Relaxed structures from a DFT study of these cases:
- Hf(NO3)4 adsorbed on amorphous Ta2O5 with 4.7 OH per nm²
- the reaction O-H* + Hf(NO3)4 → O-Hf(NO3)3* + HNO3 on amorphous Ta2O5 with 4.7 OH per nm²
- the reaction Hf(NO3)4 → Hf(NO3)3* + NO3* (with one of the surface's OH pulled off it and onto the Hf) on amorphous Ta2O5 with 4.7 OH per nm²

They can include metastable forms and reference structures, such as a clean host or a free molecule. Learned potentials proposed many of the starting structures, and made any amorphous part.

A slab (H12HfN4O78Ta24), relaxed in r2SCAN+rVV10 with the first 49 atoms held:
119
Lattice="11.1278 0 0 -0.443 11.4116 0 0 0 35" pbc="T T F"
H 3.724 9.519 6
H 2.882 7.387 6.176
O 2.842 9.295 6.318
O 2.924 6.495 6.567
H 0.595 9.244 6.573
H 1.854 0.684 7.546
O 0.745 9.534 7.479
H 6.773 5.905 7.679
O 9.882 7.999 7.74
O 7.698 6.181 7.752
O 4.599 10.292 7.785
O 2.536 0.328 8.125
O 4.84 5.154 8.054
Ta 2.679 9.712 8.248
Ta 3.183 6.081 8.387
O 7.596 0.341 8.471
O 9.711 10.951 8.577
H 5.228 4.592 8.747
O 1.61 5.16 8.701
O 10.525 2.332 8.774
O 10.202 5.142 8.752
Ta 9.133 6.652 8.841
O 3.209 7.957 8.753
Ta 5.841 0.005 9.033
O 1.934 2.64 8.963
Ta 10.502 9.309 9.037
O 4.866 1.625 9.154
Ta 9.224 1.087 9.33
Ta 0.372 3.85 9.551
O 7.918 2.576 9.663
O 1.227 9.526 9.707
Ta 3.028 1.444 9.814
O 8.508 8.423 9.819
O 3.427 10.754 9.916
O -0.254 7.551 10.128
O 3.652 5.792 10.381
O 8.093 5.994 10.474
O 5.946 4.169 10.618
O 5.814 10.594 10.649
Ta 7.89 4.029 10.814
O 9.86 3.814 10.904
O 9.649 0.663 11.041
O 5.704 8.032 10.97
O 10.435 9.963 11.014
O 1.763 1.004 11.234
O 3.557 2.826 11.165
O 1.224 3.877 11.188
Ta 7.494 7.897 11.373
O 2.809 8.551 11.393
Ta 4.341 4.62 11.549
Ta 0.817 8.464 11.541
Ta 4.369 9.525 11.647
Ta 0.234 0.013 12.213
O 1.317 6.748 12.431
O -0.066 2.035 12.544
O 7.749 9.392 12.473
O 8.005 3.513 12.582
O 3.753 11.182 12.598
Ta 1.949 2.696 12.696
O 1.02 10.001 12.692
O 10.329 8.077 12.797
O 2.933 4.599 12.941
O 5.383 5.556 12.858
Ta 10.024 3.594 12.982
O 9.984 5.438 12.975
O 7.75 6.834 13.001
O 4.753 8.911 13.363
O 1.618 0.882 13.71
O 3.541 2.325 13.733
O 9.751 11.1 13.702
O 0.783 3.908 13.813
Ta 1.723 5.818 13.966
Ta 9.675 6.986 14.128
Ta 3.463 0.392 14.174
Ta 8.248 10.148 14.176
O 6.796 11.316 14.22
Ta 6.516 5.945 14.315
O 2.956 7.078 14.583
O 9.379 3.218 14.765
O 0.182 6.507 14.976
O 8.703 8.464 14.979
O 2.935 10.061 15.033
H 3.269 3.971 15.095
O 6.331 4.275 15.175
O 8.35 5.71 15.168
Ta 4.041 8.528 15.235
O 5.627 7.17 15.299
O 4.95 0.775 15.378
O 2.659 4.526 15.617
Ta 8.055 3.788 15.956
O 5.585 9.669 16.003
Ta 6.619 0.347 16.065
O 8.092 10.774 16.169
O 2.459 1.647 16.266
O 7.448 2.019 16.266
O 0.755 0.279 16.431
H 6.134 9.106 16.561
N 1.276 1.32 16.678
H 8.546 10.39 16.923
O 4.586 3.106 16.984
O 3.573 8.134 17.018
O 0.736 2.243 17.385
O 0.421 4.74 17.384
Hf 2.433 3.69 17.483
H 3.105 7.438 17.499
O 8.881 4.248 17.56
H 9.836 4.45 17.615
N 5.087 3.974 17.757
N 0.834 5.905 17.764
O 6.312 0.103 17.924
O 6.275 4.188 17.863
O 2.103 5.915 17.935
O 0.118 6.837 17.937
O 4.222 4.635 18.429
H 5.384 10.856 18.425
O 3.01 2.151 18.973
O 1.734 3.766 19.586
N 2.337 2.683 19.942
O 2.284 2.225 21.036

A slab (H12HfN4O78Ta24), relaxed in r2SCAN+rVV10 with the first 49 atoms held:
119
Lattice="11.1278 0 0 -0.443 11.4116 0 0 0 35" pbc="T T F"
H 3.724 9.519 6
H 2.882 7.387 6.176
O 2.842 9.295 6.318
O 2.924 6.495 6.567
H 0.595 9.244 6.573
H 1.854 0.684 7.546
O 0.745 9.534 7.479
H 6.773 5.905 7.679
O 9.882 7.999 7.74
O 7.698 6.181 7.752
O 4.599 10.292 7.785
O 2.536 0.328 8.125
O 4.84 5.154 8.054
Ta 2.679 9.712 8.248
Ta 3.183 6.081 8.387
O 7.596 0.341 8.471
O 9.711 10.951 8.577
H 5.228 4.592 8.747
O 1.61 5.16 8.701
O 10.525 2.332 8.774
O 10.202 5.142 8.752
Ta 9.133 6.652 8.841
O 3.209 7.957 8.753
Ta 5.841 0.005 9.033
O 1.934 2.64 8.963
Ta 10.502 9.309 9.037
O 4.866 1.625 9.154
Ta 9.224 1.087 9.33
Ta 0.372 3.85 9.551
O 7.918 2.576 9.663
O 1.227 9.526 9.707
Ta 3.028 1.444 9.814
O 8.508 8.423 9.819
O 3.427 10.754 9.916
O -0.254 7.551 10.128
O 3.652 5.792 10.381
O 8.093 5.994 10.474
O 5.946 4.169 10.618
O 5.814 10.594 10.649
Ta 7.89 4.029 10.814
O 9.86 3.814 10.904
O 9.649 0.663 11.041
O 5.704 8.032 10.97
O 10.435 9.963 11.014
O 1.763 1.004 11.234
O 3.557 2.826 11.165
O 1.224 3.877 11.188
Ta 7.494 7.897 11.373
O 2.809 8.551 11.393
Ta 4.341 4.62 11.549
Ta 0.817 8.464 11.541
Ta 4.369 9.525 11.648
Ta 0.234 0.013 12.212
O 1.316 6.749 12.431
O -0.067 2.035 12.544
O 7.752 9.392 12.471
O 8.005 3.512 12.582
O 3.754 11.184 12.597
Ta 1.949 2.697 12.696
O 1.02 10.002 12.692
O 10.329 8.078 12.798
O 2.932 4.6 12.939
O 5.381 5.557 12.859
Ta 10.024 3.594 12.982
O 9.981 5.438 12.973
O 7.747 6.835 13.002
O 4.752 8.911 13.364
O 1.619 0.884 13.711
O 3.543 2.328 13.732
O 9.753 11.1 13.703
O 0.782 3.909 13.812
Ta 1.723 5.818 13.966
Ta 9.674 6.984 14.127
Ta 3.466 0.395 14.174
Ta 8.25 10.146 14.175
O 6.795 11.31 14.22
Ta 6.513 5.948 14.318
O 2.955 7.078 14.583
O 9.381 3.221 14.765
O 0.181 6.504 14.976
O 8.701 8.463 14.98
O 2.935 10.063 15.029
H 3.271 3.966 15.089
O 6.329 4.276 15.174
O 8.347 5.711 15.169
Ta 4.037 8.53 15.237
O 5.621 7.169 15.305
O 4.955 0.776 15.374
O 2.662 4.521 15.613
Ta 8.054 3.79 15.954
O 5.581 9.669 16.009
Ta 6.622 0.346 16.064
O 8.094 10.773 16.168
O 2.477 1.638 16.262
O 7.449 2.02 16.257
O 0.806 0.235 16.454
H 6.132 9.106 16.564
N 1.304 1.29 16.688
H 8.551 10.394 16.923
O 4.589 3.105 16.983
O 3.543 8.149 17.016
O 0.753 2.209 17.391
O 0.417 4.714 17.376
Hf 2.435 3.679 17.477
H 3.078 7.449 17.493
O 8.877 4.242 17.562
H 9.834 4.431 17.618
N 5.087 3.977 17.755
N 0.822 5.882 17.755
O 6.317 0.109 17.925
O 6.274 4.192 17.863
O 2.091 5.903 17.923
O 0.098 6.808 17.931
O 4.218 4.636 18.423
H 5.393 10.865 18.433
O 3.025 2.151 18.976
O 1.736 3.758 19.578
N 2.349 2.684 19.942
O 2.302 2.233 21.039

A slab (H12HfN4O78Ta24), relaxed in r2SCAN+rVV10 with the first 49 atoms held:
119
Lattice="11.1278 0 0 -0.443 11.4116 0 0 0 35" pbc="T T F"
H 3.724 9.519 6
H 2.882 7.387 6.176
O 2.842 9.295 6.318
O 2.924 6.495 6.567
H 0.595 9.244 6.573
H 1.854 0.684 7.546
O 0.745 9.534 7.479
H 6.773 5.905 7.679
O 9.882 7.999 7.74
O 7.698 6.181 7.752
O 4.599 10.292 7.785
O 2.536 0.328 8.125
O 4.84 5.154 8.054
Ta 2.679 9.712 8.248
Ta 3.183 6.081 8.387
O 7.596 0.341 8.471
O 9.711 10.951 8.577
H 5.228 4.592 8.747
O 1.61 5.16 8.701
O 10.525 2.332 8.774
O 10.202 5.142 8.752
Ta 9.133 6.652 8.841
O 3.209 7.957 8.753
Ta 5.841 0.005 9.033
O 1.934 2.64 8.963
Ta 10.502 9.309 9.037
O 4.866 1.625 9.154
Ta 9.224 1.087 9.33
Ta 0.372 3.85 9.551
O 7.918 2.576 9.663
O 1.227 9.526 9.707
Ta 3.028 1.444 9.814
O 8.508 8.423 9.819
O 3.427 10.754 9.916
O -0.254 7.551 10.128
O 3.652 5.792 10.381
O 8.093 5.994 10.474
O 5.946 4.169 10.618
O 5.814 10.594 10.649
Ta 7.89 4.029 10.814
O 9.86 3.814 10.904
O 9.649 0.663 11.041
O 5.704 8.032 10.97
O 10.435 9.963 11.014
O 1.763 1.004 11.234
O 3.557 2.826 11.165
O 1.224 3.877 11.188
Ta 7.494 7.897 11.373
O 2.809 8.551 11.393
Ta 4.334 4.612 11.549
Ta 0.807 8.457 11.533
Ta 4.372 9.522 11.619
Ta 0.215 0.009 12.226
O 1.25 6.735 12.36
O -0.058 2.045 12.545
O 7.72 9.401 12.463
O 8.003 3.53 12.596
O 3.731 11.146 12.581
Ta 1.957 2.695 12.702
O 10.234 8.07 12.718
O 0.98 9.982 12.724
O 5.383 5.512 12.88
Ta 10.016 3.578 13.021
O 2.939 4.563 12.958
O 10.013 5.421 13.025
O 7.717 6.819 12.994
O 4.821 8.953 13.351
O 3.571 2.226 13.645
O 1.58 0.862 13.724
O 9.676 11.127 13.686
O 0.818 3.899 13.865
Ta 1.7 5.815 13.92
Ta 3.41 0.348 14.139
Ta 9.669 7.017 14.105
O 3.077 7.05 14.242
Ta 8.184 10.15 14.173
O 6.64 11.211 14.24
Ta 6.511 5.94 14.318
O 9.421 3.159 14.782
O 0.21 6.709 14.891
O 8.656 8.478 14.955
O 2.89 9.974 14.993
O 8.346 5.668 15.14
Ta 4.011 8.473 15.109
O 6.306 4.281 15.259
O 5.672 7.212 15.283
O 4.778 0.734 15.481
Ta 8.015 3.784 15.919
O 2.286 5.171 15.877
Ta 6.501 0.33 16.065
O 7.328 2.016 16.097
O 2.059 2.06 16.191
O 5.378 9.647 16.157
O 7.979 10.756 16.165
H 2.691 5.979 16.276
O 0.8 0.278 16.366
H 6.054 9.07 16.534
N 0.998 1.433 16.6
O 3.314 7.671 16.746
O 10.799 4.654 16.873
H 8.48 10.449 16.926
O 0.224 2.173 17.287
O 3.977 3.499 17.268
Hf 1.704 3.904 17.464
N 10.901 5.806 17.464
O 10.025 6.62 17.459
H 3.016 7.994 17.598
O 8.207 4.142 17.745
O 6.357 0.201 17.955
O 0.898 5.966 18.032
N 4.268 4.37 18.136
H 7.426 4.169 18.317
O 5.387 4.637 18.49
O 3.236 4.979 18.625
H 5.596 10.942 18.559
O 2.301 2.376 18.998
O 0.747 3.781 19.45
N 1.423 2.762 19.86
O 1.257 2.24 20.916

A slab (H12HfN4O78Ta24), relaxed in r2SCAN+rVV10 with the first 49 atoms held:
119
Lattice="11.1278 0 0 -0.443 11.4116 0 0 0 35" pbc="T T F"
H 3.724 9.519 6
H 2.882 7.387 6.176
O 2.842 9.295 6.318
O 2.924 6.495 6.567
H 0.595 9.244 6.573
H 1.854 0.684 7.546
O 0.745 9.534 7.479
H 6.773 5.905 7.679
O 9.882 7.999 7.74
O 7.698 6.181 7.752
O 4.599 10.292 7.785
O 2.536 0.328 8.125
O 4.84 5.154 8.054
Ta 2.679 9.712 8.248
Ta 3.183 6.081 8.387
O 7.596 0.341 8.471
O 9.711 10.951 8.577
H 5.228 4.592 8.747
O 1.61 5.16 8.701
O 10.525 2.332 8.774
O 10.202 5.142 8.752
Ta 9.133 6.652 8.841
O 3.209 7.957 8.753
Ta 5.841 0.005 9.033
O 1.934 2.64 8.963
Ta 10.502 9.309 9.037
O 4.866 1.625 9.154
Ta 9.224 1.087 9.33
Ta 0.372 3.85 9.551
O 7.918 2.576 9.663
O 1.227 9.526 9.707
Ta 3.028 1.444 9.814
O 8.508 8.423 9.819
O 3.427 10.754 9.916
O -0.254 7.551 10.128
O 3.652 5.792 10.381
O 8.093 5.994 10.474
O 5.946 4.169 10.618
O 5.814 10.594 10.649
Ta 7.89 4.029 10.814
O 9.86 3.814 10.904
O 9.649 0.663 11.041
O 5.704 8.032 10.97
O 10.435 9.963 11.014
O 1.763 1.004 11.234
O 3.557 2.826 11.165
O 1.224 3.877 11.188
Ta 7.494 7.897 11.373
O 2.809 8.551 11.393
Ta 4.333 4.608 11.545
Ta 0.813 8.462 11.543
Ta 4.374 9.522 11.618
Ta 0.229 0.016 12.214
O 1.32 6.763 12.453
O 7.738 9.393 12.475
O 3.775 11.205 12.542
O -0.066 2.034 12.562
O 7.984 3.523 12.582
Ta 1.933 2.713 12.708
O 1.021 10.006 12.688
O 10.316 8.074 12.786
O 5.393 5.5 12.875
Ta 10.002 3.589 13.016
O 2.93 4.614 12.954
O 9.97 5.438 12.981
O 7.731 6.834 13.006
O 4.791 8.946 13.341
O 1.621 0.876 13.739
O 3.534 2.326 13.727
O 9.74 11.08 13.697
O 0.779 3.926 13.81
Ta 1.71 5.824 13.994
Ta 3.474 0.384 14.112
Ta 9.666 6.988 14.124
Ta 8.223 10.157 14.179
O 6.789 11.363 14.206
Ta 6.53 5.911 14.312
O 2.939 7.113 14.614
O 9.371 3.216 14.756
O 0.166 6.526 14.982
O 8.695 8.478 14.979
O 2.93 10.056 14.966
H 3.214 4.01 15.225
O 6.361 4.22 15.21
O 8.359 5.696 15.167
Ta 4.059 8.541 15.185
O 5.619 7.134 15.26
O 4.908 0.787 15.384
O 2.589 4.614 15.664
O 5.647 9.66 15.92
Ta 6.595 0.359 16.043
Ta 8.027 3.804 16.011
O 8.097 10.833 16.164
O 7.333 2.064 16.312
O 2.614 2.047 16.579
H 6.029 9.163 16.653
O 0.138 4.062 16.763
H 8.483 10.392 16.925
O 3.698 8.256 17.035
O 9.736 2.62 17.357
N 10.862 3.069 17.447
H 3.019 7.656 17.381
O 4.499 4.321 17.508
Hf 2.258 4.022 17.616
O 3.203 0.269 17.714
N 3.001 1.441 17.661
O 8.045 4.575 17.725
O 1.912 6.216 17.65
O 6.25 0.037 17.888
O 0.595 2.574 18.23
H 7.262 4.824 18.247
H 5.211 10.833 18.323
O 3.128 2.241 18.653
N 4.612 4.731 18.715
N 1.121 6.21 18.688
O 0.922 5.03 19.131
O 0.648 7.198 19.147
O 5.661 5.056 19.21
O 3.503 4.777 19.343

A slab (H12HfN4O78Ta24), relaxed in r2SCAN+rVV10 with the first 49 atoms held:
119
Lattice="11.1278 0 0 -0.443 11.4116 0 0 0 35" pbc="T T F"
H 3.724 9.519 6
H 2.882 7.387 6.176
O 2.842 9.295 6.318
O 2.924 6.495 6.567
H 0.595 9.244 6.573
H 1.854 0.684 7.546
O 0.745 9.534 7.479
H 6.773 5.905 7.679
O 9.882 7.999 7.74
O 7.698 6.181 7.752
O 4.599 10.292 7.785
O 2.536 0.328 8.125
O 4.84 5.154 8.054
Ta 2.679 9.712 8.248
Ta 3.183 6.081 8.387
O 7.596 0.341 8.471
O 9.711 10.951 8.577
H 5.228 4.592 8.747
O 1.61 5.16 8.701
O 10.525 2.332 8.774
O 10.202 5.142 8.752
Ta 9.133 6.652 8.841
O 3.209 7.957 8.753
Ta 5.841 0.005 9.033
O 1.934 2.64 8.963
Ta 10.502 9.309 9.037
O 4.866 1.625 9.154
Ta 9.224 1.087 9.33
Ta 0.372 3.85 9.551
O 7.918 2.576 9.663
O 1.227 9.526 9.707
Ta 3.028 1.444 9.814
O 8.508 8.423 9.819
O 3.427 10.754 9.916
O -0.254 7.551 10.128
O 3.652 5.792 10.381
O 8.093 5.994 10.474
O 5.946 4.169 10.618
O 5.814 10.594 10.649
Ta 7.89 4.029 10.814
O 9.86 3.814 10.904
O 9.649 0.663 11.041
O 5.704 8.032 10.97
O 10.435 9.963 11.014
O 1.763 1.004 11.234
O 3.557 2.826 11.165
O 1.224 3.877 11.188
Ta 7.494 7.897 11.373
O 2.809 8.551 11.393
Ta 4.338 4.613 11.546
Ta 0.816 8.462 11.538
Ta 4.363 9.538 11.652
Ta 0.227 0.012 12.215
O 1.31 6.744 12.416
O -0.076 2.034 12.534
O 7.749 9.384 12.48
O 7.994 3.52 12.587
O 3.739 11.178 12.602
Ta 1.942 2.694 12.693
O 1.008 9.994 12.699
O 10.314 8.073 12.778
O 2.931 4.596 12.935
O 5.384 5.507 12.893
Ta 10.022 3.585 12.993
O 9.985 5.433 12.965
O 7.736 6.826 13.003
O 4.766 8.936 13.382
O 1.595 0.877 13.697
O 3.529 2.312 13.718
O 9.729 11.105 13.697
O 0.776 3.906 13.807
Ta 1.73 5.817 13.955
Ta 9.685 6.975 14.11
Ta 3.436 0.385 14.185
Ta 8.253 10.122 14.193
O 6.732 11.227 14.238
Ta 6.517 5.951 14.327
O 2.978 7.074 14.535
O 9.386 3.192 14.763
O 0.194 6.53 14.959
O 8.716 8.449 14.98
O 2.91 10.042 15.007
O 8.361 5.677 15.145
H 3.348 4.067 15.161
Ta 4.041 8.526 15.227
O 6.299 4.309 15.289
O 5.66 7.224 15.265
O 4.914 0.795 15.389
O 2.625 4.536 15.611
Ta 8.027 3.778 15.938
Ta 6.586 0.325 16.051
O 2.358 1.533 16.192
O 5.433 9.734 16.195
O 8.089 10.779 16.155
O 0.788 0.006 16.315
O 7.4 2.024 16.276
N 1.186 1.099 16.566
H 8.475 10.346 16.921
O 0.152 4.456 16.971
O 3.504 8.049 16.977
O 4.33 3.011 17.109
H 5.501 9.464 17.121
O 0.539 1.974 17.225
Hf 2.16 3.557 17.379
H 2.988 7.373 17.427
O 8.523 4.348 17.635
N 0.372 5.578 17.551
H 9.132 5.08 17.828
O 10.615 6.355 17.806
O 1.592 5.76 17.851
O 6.438 0.046 17.957
N 4.733 3.849 17.984
O 5.878 3.977 18.305
O 3.775 4.545 18.496
H 6.708 0.709 18.598
O 2.636 2.056 18.963
O 1.216 3.608 19.383
N 1.818 2.557 19.827
O 1.641 2.104 20.91

A slab (H12HfN4O78Ta24), relaxed in r2SCAN+rVV10 with the first 49 atoms held:
119
Lattice="11.1278 0 0 -0.443 11.4116 0 0 0 35" pbc="T T F"
H 3.724 9.519 6
H 2.882 7.387 6.176
O 2.842 9.295 6.318
O 2.924 6.495 6.567
H 0.595 9.244 6.573
H 1.854 0.684 7.546
O 0.745 9.534 7.479
H 6.773 5.905 7.679
O 9.882 7.999 7.74
O 7.698 6.181 7.752
O 4.599 10.292 7.785
O 2.536 0.328 8.125
O 4.84 5.154 8.054
Ta 2.679 9.712 8.248
Ta 3.183 6.081 8.387
O 7.596 0.341 8.471
O 9.711 10.951 8.577
H 5.228 4.592 8.747
O 1.61 5.16 8.701
O 10.525 2.332 8.774
O 10.202 5.142 8.752
Ta 9.133 6.652 8.841
O 3.209 7.957 8.753
Ta 5.841 0.005 9.033
O 1.934 2.64 8.963
Ta 10.502 9.309 9.037
O 4.866 1.625 9.154
Ta 9.224 1.087 9.33
Ta 0.372 3.85 9.551
O 7.918 2.576 9.663
O 1.227 9.526 9.707
Ta 3.028 1.444 9.814
O 8.508 8.423 9.819
O 3.427 10.754 9.916
O -0.254 7.551 10.128
O 3.652 5.792 10.381
O 8.093 5.994 10.474
O 5.946 4.169 10.618
O 5.814 10.594 10.649
Ta 7.89 4.029 10.814
O 9.86 3.814 10.904
O 9.649 0.663 11.041
O 5.704 8.032 10.97
O 10.435 9.963 11.014
O 1.763 1.004 11.234
O 3.557 2.826 11.165
O 1.224 3.877 11.188
Ta 7.494 7.897 11.373
O 2.809 8.551 11.393
Ta 0.816 8.453 11.544
Ta 4.335 4.615 11.55
Ta 4.37 9.529 11.63
Ta 0.226 0.003 12.222
O 1.32 6.757 12.449
O -0.055 2.025 12.545
O 7.74 9.383 12.483
O 8.007 3.514 12.584
O 3.785 11.228 12.557
Ta 1.946 2.701 12.693
O 1.013 9.996 12.695
O 10.317 8.076 12.779
O 2.913 4.617 12.918
O 5.385 5.493 12.9
Ta 10.043 3.598 12.962
O 9.98 5.442 12.951
O 7.726 6.823 13.004
O 4.763 8.97 13.363
O 1.638 0.875 13.718
O 9.713 11.1 13.691
O 3.53 2.357 13.752
O 0.781 3.906 13.81
Ta 1.728 5.822 13.999
Ta 3.481 0.399 14.132
Ta 9.669 6.982 14.108
Ta 8.219 10.141 14.201
O 6.699 11.24 14.239
Ta 6.502 5.947 14.343
O 2.926 7.13 14.599
O 9.415 3.202 14.738
O 0.158 6.491 14.972
O 8.702 8.462 14.971
O 2.906 10.088 14.97
H 3.158 3.891 15.073
O 8.362 5.694 15.149
O 5.624 7.233 15.239
Ta 4.037 8.558 15.218
O 6.325 4.321 15.324
O 4.863 0.832 15.47
O 2.677 4.584 15.565
Ta 8.084 3.786 15.908
Ta 6.56 0.354 16.07
O 5.47 9.721 16.131
O 0.133 1.325 16.22
O 7.404 2.046 16.162
O 8.058 10.787 16.17
O 2.178 2.07 16.456
N 0.899 2.178 16.545
H 8.416 10.335 16.939
O 3.512 8.215 17.01
H 5.568 9.427 17.047
O 0.53 3.303 17.059
H 2.82 7.61 17.312
O 4.433 5.304 17.364
O 1.732 6.127 17.549
Hf 2.578 4.085 17.587
O 8.654 4.211 17.636
O 6.455 0.094 17.95
O 4.29 2.691 17.961
H 9.473 3.966 18.083
H 5.778 0.417 18.565
N 4.591 5.523 18.62
N 0.934 5.971 18.572
N 3.663 2.001 18.846
O 0.225 6.835 18.975
O 2.486 2.426 19.094
O 1.008 4.796 19.06
O 5.497 6.143 19.08
O 3.646 4.996 19.327
O 4.147 1.043 19.388

A slab (H12O66Ta24), relaxed in r2SCAN+rVV10 with the first 49 atoms held:
102
Lattice="11.1278 0 0 -0.443 11.4116 0 0 0 35" pbc="T T F"
H 3.724 9.519 6
H 2.882 7.387 6.176
O 2.842 9.295 6.318
O 2.924 6.495 6.567
H 0.595 9.244 6.573
H 1.854 0.684 7.546
O 0.745 9.534 7.479
H 6.773 5.905 7.679
O 9.882 7.999 7.74
O 7.698 6.181 7.752
O 4.599 10.292 7.785
O 2.536 0.328 8.125
O 4.84 5.154 8.054
Ta 2.679 9.712 8.248
Ta 3.183 6.081 8.387
O 7.596 0.341 8.471
O 9.711 10.951 8.577
H 5.228 4.592 8.747
O 1.61 5.16 8.701
O 10.525 2.332 8.774
O 10.202 5.142 8.752
Ta 9.133 6.652 8.841
O 3.209 7.957 8.753
Ta 5.841 0.005 9.033
O 1.934 2.64 8.963
Ta 10.502 9.309 9.037
O 4.866 1.625 9.154
Ta 9.224 1.087 9.33
Ta 0.372 3.85 9.551
O 7.918 2.576 9.663
O 1.227 9.526 9.707
Ta 3.028 1.444 9.814
O 8.508 8.423 9.819
O 3.427 10.754 9.916
O -0.254 7.551 10.128
O 3.652 5.792 10.381
O 8.093 5.994 10.474
O 5.946 4.169 10.618
O 5.814 10.594 10.649
Ta 7.89 4.029 10.814
O 9.86 3.814 10.904
O 9.649 0.663 11.041
O 5.704 8.032 10.97
O 10.435 9.963 11.014
O 1.763 1.004 11.234
O 3.557 2.826 11.165
O 1.224 3.877 11.188
Ta 7.494 7.897 11.373
O 2.809 8.551 11.393
Ta 0.811 8.427 11.545
Ta 4.327 4.613 11.552
Ta 4.378 9.511 11.611
Ta -0.207 11.404 12.217
O 1.215 6.759 12.403
O 7.699 9.409 12.468
O 3.765 11.202 12.512
O -0.041 2.029 12.562
O 8.01 3.507 12.584
Ta 1.954 2.714 12.716
O 10.198 8.1 12.712
O 0.993 9.982 12.725
O 5.372 5.518 12.887
Ta 10.043 3.594 12.972
O 2.92 4.595 12.951
O 9.955 5.432 12.996
O 7.693 6.825 13
O 4.823 8.995 13.341
O 3.571 2.279 13.681
O 9.698 11.111 13.692
O 1.626 0.87 13.769
O 0.791 3.923 13.84
Ta 1.746 5.838 14.015
Ta 3.472 0.368 14.081
Ta 9.65 7.023 14.083
O 3.07 7.151 14.216
Ta 8.193 10.16 14.161
Ta 6.486 5.956 14.327
O 6.702 11.309 14.254
O 9.394 3.175 14.746
O 0.146 6.668 14.915
O 8.653 8.492 14.97
O 2.899 10.062 15.01
Ta 3.998 8.528 15.145
O 8.33 5.691 15.166
O 6.29 4.291 15.262
O 5.664 7.248 15.275
O 4.823 0.783 15.466
O 2.323 5.28 15.82
Ta 8.022 3.771 15.873
Ta 6.525 0.349 16.078
O 5.425 9.688 16.123
O 7.997 10.761 16.177
O 7.364 2.041 16.274
H 1.869 4.588 16.308
H 6.102 9.094 16.468
H 2.983 6.887 16.777
O 3.343 7.793 16.77
H 8.412 10.335 16.931
O 8.599 4.248 17.604
H 8.895 5.115 17.889
O 6.33 0.134 17.97
H 5.462 10.819 18.428

A slab (H11HfN3O75Ta24), relaxed in r2SCAN+rVV10 with the first 49 atoms held:
114
Lattice="11.1278 0 0 -0.443 11.4116 0 0 0 35" pbc="T T F"
H 3.724 9.519 6
H 2.882 7.387 6.176
O 2.842 9.295 6.318
O 2.924 6.495 6.567
H 0.595 9.244 6.573
H 1.854 0.684 7.546
O 0.745 9.534 7.479
H 6.773 5.905 7.679
O 9.882 7.999 7.74
O 7.698 6.181 7.752
O 4.599 10.292 7.785
O 2.536 0.328 8.125
O 4.84 5.154 8.054
Ta 2.679 9.712 8.248
Ta 3.183 6.081 8.387
O 7.596 0.341 8.471
O 9.711 10.951 8.577
H 5.228 4.592 8.747
O 1.61 5.16 8.701
O 10.525 2.332 8.774
O 10.202 5.142 8.752
Ta 9.133 6.652 8.841
O 3.209 7.957 8.753
Ta 5.841 0.005 9.033
O 1.934 2.64 8.963
Ta 10.502 9.309 9.037
O 4.866 1.625 9.154
Ta 9.224 1.087 9.33
Ta 0.372 3.85 9.551
O 7.918 2.576 9.663
O 1.227 9.526 9.707
Ta 3.028 1.444 9.814
O 8.508 8.423 9.819
O 3.427 10.754 9.916
O -0.254 7.551 10.128
O 3.652 5.792 10.381
O 8.093 5.994 10.474
O 5.946 4.169 10.618
O 5.814 10.594 10.649
Ta 7.89 4.029 10.814
O 9.86 3.814 10.904
O 9.649 0.663 11.041
O 5.704 8.032 10.97
O 10.435 9.963 11.014
O 1.763 1.004 11.234
O 3.557 2.826 11.165
O 1.224 3.877 11.188
Ta 7.494 7.897 11.373
O 2.809 8.551 11.393
Ta 0.811 8.459 11.525
Ta 4.336 4.619 11.552
Ta 4.387 9.499 11.623
Ta 0.227 0.004 12.226
O 1.222 6.723 12.326
O 7.698 9.407 12.473
O 3.774 11.167 12.544
O -0.039 2.033 12.569
O 8.012 3.514 12.577
Ta 1.964 2.699 12.72
O 10.236 8.083 12.719
O 0.994 9.987 12.72
O 5.385 5.569 12.837
Ta 10.026 3.586 12.985
O 2.936 4.575 12.969
O 9.996 5.421 13.044
O 7.741 6.823 12.991
O 4.83 8.936 13.343
O 3.567 2.241 13.682
O 9.684 11.114 13.686
O 1.615 0.851 13.774
O 0.811 3.908 13.864
Ta 1.695 5.859 13.906
Ta 3.461 0.328 14.108
Ta 9.655 7.04 14.11
O 3.047 7.093 14.198
Ta 8.169 10.182 14.168
Ta 6.526 5.915 14.295
O 6.689 11.336 14.259
O 9.338 3.152 14.733
O 0.19 6.713 14.898
O 8.655 8.513 14.963
O 2.908 9.988 15.002
O 6.384 4.214 15.079
O 8.354 5.717 15.195
Ta 4.019 8.463 15.152
O 5.641 7.134 15.305
O 4.796 0.751 15.482
O 2.245 5.217 15.888
Ta 8.08 3.799 15.954
H 1.873 4.337 16.036
Ta 6.523 0.376 16.099
O 5.446 9.648 16.08
O 7.987 10.785 16.18
O 7.319 2.072 16.314
H 6.098 9.079 16.508
O 3.365 7.655 16.731
H 8.409 10.373 16.94
O 4.688 4.617 17.212
O 9.185 4.048 17.451
O 6.78 5.023 17.703
Hf 2.974 5.984 17.714
N 5.587 5.322 17.762
O 6.296 0.107 17.965
O 2.137 3.876 18.088
H 9.124 4.563 18.258
O 0.941 6.438 18.315
O 5.186 6.35 18.364
H 5.454 10.807 18.467
N 1.253 7.362 19.187
N 2.598 3.807 19.28
O 2.51 7.511 19.32
O 3.215 4.886 19.641
O 0.427 7.989 19.774
O 2.478 2.857 19.989
